Relaxed structures from a DFT study of TiH(N(CH3)2)2Cl adsorbed on Al-terminated Al3Ti(110)

They can include metastable forms and reference structures, such as a clean host or a free molecule. Learned potentials proposed many of the starting structures, and made any amorphous part.

A slab (Al66C4ClH13N2Ti19), relaxed in rev-vdW-DF2 with the first 48 atoms held:
105
Lattice="10.842 0 0 -2.7105 12.9145 0 0 0 25" pbc="T T F"
Al 1.355 2.152 6
Al 4.066 2.152 6
Al 6.776 2.152 6
Al 9.487 2.152 6
Al -1.355 6.457 6
Al 1.355 6.457 6
Al 4.066 6.457 6
Al 6.776 6.457 6
Al -1.355 10.762 6
Al 1.355 10.762 6
Al 4.066 10.762 6
Al 6.776 10.762 6
Al 0 0 7.355
Ti 2.711 0 7.355
Al 5.421 0 7.355
Ti 8.132 0 7.355
Ti 0 4.305 7.355
Al 2.71 4.305 7.355
Ti 5.421 4.305 7.355
Al 8.132 4.305 7.355
Al 0 8.61 7.355
Ti 2.711 8.61 7.355
Al 5.421 8.61 7.355
Ti 8.131 8.61 7.355
Al 1.355 2.152 8.71
Al 4.066 2.152 8.71
Al 6.776 2.152 8.71
Al 9.487 2.152 8.71
Al -1.355 6.457 8.71
Al 1.355 6.457 8.71
Al 4.066 6.457 8.71
Al 6.776 6.457 8.71
Al -1.355 10.762 8.71
Al 1.355 10.762 8.71
Al 4.066 10.762 8.71
Al 6.776 10.762 8.71
Ti 0 0 10.066
Al 2.711 0 10.066
Ti 5.421 0 10.066
Al 8.132 0 10.066
Al 0 4.305 10.066
Ti 2.71 4.305 10.066
Al 5.421 4.305 10.066
Ti 8.132 4.305 10.066
Ti 0 8.61 10.066
Al 2.711 8.61 10.066
Ti 5.421 8.61 10.066
Al 8.131 8.61 10.066
Al 1.352 2.142 11.412
Al 4.066 2.152 11.411
Al 6.777 2.159 11.413
Al 9.484 2.153 11.418
Al 1.362 6.449 11.362
Al 4.065 6.449 11.385
Al -1.349 6.453 11.422
Al 6.774 6.466 11.405
Al -1.348 10.758 11.391
Al 1.36 10.766 11.37
Al 4.061 10.772 11.365
Al 6.774 10.76 11.434
Ti 0.012 4.314 12.782
Ti 5.426 4.329 12.792
Ti 2.71 8.608 12.755
Ti 8.156 8.614 12.774
Ti 0.001 12.887 12.784
Ti 5.414 12.898 12.793
Al 5.419 0.036 12.944
Al 2.722 4.265 12.944
Al 0.018 8.576 12.929
Al 5.41 8.628 12.873
Al 8.138 4.361 13.024
Al 8.118 12.848 13.056
Al 1.41 6.427 13.976
Al 4.056 6.445 14.018
Al 1.386 10.764 13.995
Al 4.025 10.785 13.98
Al 1.353 2.142 14.066
Al 4.067 2.148 14.072
Al 6.786 2.158 14.067
Al 9.491 2.152 14.069
Al 6.741 6.538 14.11
Al -1.315 10.742 14.1
Al -1.292 6.428 14.209
Al 6.711 10.665 14.226
Ti 8.182 8.553 15.52
H 6.888 7.235 15.702
H 5.121 8.579 15.968
N 6.7 10.016 16.128
N 9.385 6.84 16.156
H 0.433 7.833 16.267
H 7.815 5.403 16.425
Cl -1.012 10.082 16.429
C 5.464 9.381 16.634
H 7.809 11.777 16.633
H 4.648 10.127 16.722
C -0.16 7.094 16.821
C 8.718 5.767 16.931
H 0.422 6.156 16.896
C 6.989 11.162 17.024
H 9.404 4.91 17.061
H 6.09 11.801 17.107
H 5.632 8.955 17.641
H -0.315 7.481 17.844
H 8.431 6.129 17.936
H 7.266 10.819 18.036

A slab (Al66C4ClH13N2Ti19), relaxed in rev-vdW-DF2 with the first 48 atoms held:
105
Lattice="10.842 0 0 -2.7105 12.9145 0 0 0 25" pbc="T T F"
Al 1.355 2.152 6
Al 4.066 2.152 6
Al 6.776 2.152 6
Al 9.487 2.152 6
Al -1.355 6.457 6
Al 1.355 6.457 6
Al 4.066 6.457 6
Al 6.776 6.457 6
Al -1.355 10.762 6
Al 1.355 10.762 6
Al 4.066 10.762 6
Al 6.776 10.762 6
Al 0 0 7.355
Ti 2.711 0 7.355
Al 5.421 0 7.355
Ti 8.132 0 7.355
Ti 0 4.305 7.355
Al 2.71 4.305 7.355
Ti 5.421 4.305 7.355
Al 8.132 4.305 7.355
Al 0 8.61 7.355
Ti 2.711 8.61 7.355
Al 5.421 8.61 7.355
Ti 8.131 8.61 7.355
Al 1.355 2.152 8.71
Al 4.066 2.152 8.71
Al 6.776 2.152 8.71
Al 9.487 2.152 8.71
Al -1.355 6.457 8.71
Al 1.355 6.457 8.71
Al 4.066 6.457 8.71
Al 6.776 6.457 8.71
Al -1.355 10.762 8.71
Al 1.355 10.762 8.71
Al 4.066 10.762 8.71
Al 6.776 10.762 8.71
Ti 0 0 10.066
Al 2.711 0 10.066
Ti 5.421 0 10.066
Al 8.132 0 10.066
Al 0 4.305 10.066
Ti 2.71 4.305 10.066
Al 5.421 4.305 10.066
Ti 8.132 4.305 10.066
Ti 0 8.61 10.066
Al 2.711 8.61 10.066
Ti 5.421 8.61 10.066
Al 8.131 8.61 10.066
Al 1.352 2.143 11.389
Al 6.784 2.15 11.422
Al 9.491 2.148 11.359
Al 4.067 2.16 11.404
Al -1.352 6.462 11.364
Al 1.351 6.463 11.376
Al 4.062 6.454 11.383
Al 6.779 6.458 11.436
Al -1.351 10.761 11.412
Al 1.36 10.77 11.412
Al 4.068 10.762 11.416
Al 6.778 10.753 11.411
Ti 2.716 0.023 12.791
Ti 8.147 0.007 12.777
Ti 0 4.303 12.757
Ti 5.435 4.312 12.785
Ti 2.712 8.591 12.789
Ti 8.143 8.589 12.784
Al 2.694 4.302 12.867
Al 0.01 8.645 12.948
Al -2.695 12.876 12.947
Al 5.427 0.059 13.013
Al 8.14 4.295 12.973
Al 5.426 8.552 13.024
Al 1.349 2.149 14.031
Al 9.542 2.122 13.965
Al -1.316 6.476 13.972
Al 1.329 6.461 14.011
Al 4.036 2.232 14.106
Al 4.01 6.391 14.069
Al 6.78 10.746 14.066
Al -1.346 10.759 14.071
Al 1.371 10.771 14.067
Al 4.075 10.768 14.066
Al 6.843 2.1 14.208
Al 6.812 6.452 14.233
Ti 5.511 4.239 15.54
H 4.243 2.876 15.683
N 6.676 2.493 16.163
N 6.695 6.075 16.171
H 8.641 3.325 16.258
H 8.634 5.188 16.279
H 5.056 1.104 16.423
Cl 3.613 5.349 16.414
H 5.125 7.526 16.38
C 7.981 2.664 16.832
C 7.993 5.878 16.842
C 5.961 1.445 16.938
H 8.492 1.688 16.929
H 8.538 6.838 16.925
C 6.039 7.195 16.889
H 6.728 8.059 16.939
H 6.623 0.571 17.081
H 7.858 3.083 17.847
H 5.671 1.822 17.935
H 7.859 5.481 17.865
H 5.768 6.903 17.918

A slab (Al66C4ClH13N2Ti19), relaxed in rev-vdW-DF2 with the first 48 atoms held:
105
Lattice="10.842 0 0 -2.7105 12.9145 0 0 0 25" pbc="T T F"
Al 1.355 2.152 6
Al 4.066 2.152 6
Al 6.776 2.152 6
Al 9.487 2.152 6
Al -1.355 6.457 6
Al 1.355 6.457 6
Al 4.066 6.457 6
Al 6.776 6.457 6
Al -1.355 10.762 6
Al 1.355 10.762 6
Al 4.066 10.762 6
Al 6.776 10.762 6
Al 0 0 7.355
Ti 2.711 0 7.355
Al 5.421 0 7.355
Ti 8.132 0 7.355
Ti 0 4.305 7.355
Al 2.71 4.305 7.355
Ti 5.421 4.305 7.355
Al 8.132 4.305 7.355
Al 0 8.61 7.355
Ti 2.711 8.61 7.355
Al 5.421 8.61 7.355
Ti 8.131 8.61 7.355
Al 1.355 2.152 8.71
Al 4.066 2.152 8.71
Al 6.776 2.152 8.71
Al 9.487 2.152 8.71
Al -1.355 6.457 8.71
Al 1.355 6.457 8.71
Al 4.066 6.457 8.71
Al 6.776 6.457 8.71
Al -1.355 10.762 8.71
Al 1.355 10.762 8.71
Al 4.066 10.762 8.71
Al 6.776 10.762 8.71
Ti 0 0 10.066
Al 2.711 0 10.066
Ti 5.421 0 10.066
Al 8.132 0 10.066
Al 0 4.305 10.066
Ti 2.71 4.305 10.066
Al 5.421 4.305 10.066
Ti 8.132 4.305 10.066
Ti 0 8.61 10.066
Al 2.711 8.61 10.066
Ti 5.421 8.61 10.066
Al 8.131 8.61 10.066
Al 1.354 2.152 11.409
Al 4.066 2.152 11.409
Al 6.776 2.154 11.407
Al 9.484 2.15 11.409
Al 4.058 6.449 11.432
Al -1.349 6.465 11.405
Al 1.35 6.463 11.364
Al 6.781 6.453 11.385
Al -1.348 10.754 11.406
Al 1.352 10.758 11.361
Al 4.058 10.771 11.433
Al 6.78 10.767 11.386
Ti 2.696 0.012 12.772
Ti 8.135 0.008 12.755
Ti -0.015 4.297 12.769
Ti 5.425 4.293 12.758
Al 5.426 8.611 12.837
Ti 8.133 8.609 12.77
Ti 2.744 8.611 12.92
Al 5.414 0.027 12.955
Al 10.834 0.021 12.965
Al 2.702 4.281 12.953
Al 8.126 4.281 12.966
Al -0.007 8.607 12.972
Al 1.285 6.406 13.964
Al 6.762 6.469 14
Al 1.282 10.811 13.961
Al 6.761 10.751 14.002
Al 1.342 2.147 14.07
Al 6.773 2.149 14.064
Al 9.477 2.143 14.066
Al 4.058 2.172 14.07
Al 9.454 6.446 14.055
Al -1.389 10.771 14.054
Al 4.046 6.341 14.202
Al 4.044 10.879 14.202
H 3.217 8.615 14.729
Ti 4.958 8.612 15.532
N 4.149 6.689 16.135
N 4.145 10.533 16.135
H 5.957 5.58 16.384
H 2.181 7.485 16.354
H 2.181 9.731 16.356
H 5.952 11.646 16.384
C 5.002 5.755 16.899
C 2.903 6.867 16.907
C 2.901 10.351 16.91
C 4.997 11.471 16.898
H 4.49 4.78 17.004
H 4.483 12.445 16.999
H 2.437 5.886 17.114
H 2.433 11.33 17.12
Cl 6.543 8.613 17.179
H 5.223 6.159 17.9
H 3.107 7.35 17.881
H 3.109 9.866 17.881
H 5.214 11.072 17.902
